Trigonal KCa2Cd2As3 from first principles

KCa2Cd2As3 was built from KMg2Cd2As3 (R-3m; itself a constructed crystal) by replacing Mg by Ca.

Method
VASP relaxed the cell in r2SCAN, with PBE PAW potentials (K_sv, Ca_sv, As, Cd), a 450 eV cutoff, Gaussian smearing of 0.1 eV. That geometry also served for the hybrid HSE06 (VASP). A copy was also relaxed with PBEsol (VASP) and the machine-learned potential SevenNet-l3i5.

Computing times, on virtual CPUs of a shared Intel Xeon server
Method | k-points | One run
r2SCAN (VASP) | 9×9×9 | 4 min on 12 CPUs
PBEsol (VASP) | 9×9×9 | 3.4 min on 2 CPUs
LAK (VASP) | 9×9×9 | 23 min on 4 CPUs
mBEEF (VASP) | 9×9×9 | 2.6 min on 16 CPUs
r2SCAN0 (VASP) | 5×5×5 | 26 min on 16 CPUs
HSE06 (VASP) | 8×8×8 | 75 min on 16 CPUs
SevenNet-l3i5 | n/a | under 1 s on 1 CPU
One run is the wall time to compute the 8-atom cell from scratch, at fixed geometry with those k-points, plus any analysis of its bands, orbitals and charges, which differs between methods. HSE06 (VASP) takes its exact exchange from every second k-point along each axis.

Structure
The crystal is trigonal (R-3m). Its primitive cell in POSCAR format:
KCa2Cd2As3
1.0
-2.2678 3.928 0
2.2678 3.928 0
-2.2678 -1.3093 -13.204
Ca K As Cd
2 1 3 2
Direct
0.2011 0.5978 0.3967
0.7989 0.4022 0.6033
0 0 0
0.5 0 0.5
0.2749 0.4501 0.1752
0.7251 0.5499 0.8248
0.4025 0.195 0.7926
0.5975 0.805 0.2074

Ca has 4 As at 2.92 to 2.95 Å.

Stability
At 0 K, SevenNet-l3i5 finds no imaginary vibration in a supercell of 32 atoms.

Properties
Property | Method and value
Band gap (eV) | r2SCAN gives 0.28, HSE06 gives 0.61, PBEsol gives 0.00
Formation energy (eV/atom) | r2SCAN gives −0.848, PBEsol gives −0.667, SevenNet-l3i5 gives −0.704
Volume per atom (Å³) | r2SCAN gives 29.41, PBEsol gives 28.55, SevenNet-l3i5 gives 30.11
Bulk modulus (GPa) | SevenNet-l3i5 gives 27

The r2SCAN gap is so narrow that the bands may be crossed or inverted. r2SCAN0 typically makes a semiconductor's gap 0.7 eV too wide. The hybrid r2SCAN0 in the program VASP disagrees on the band gap, giving 1.39 eV.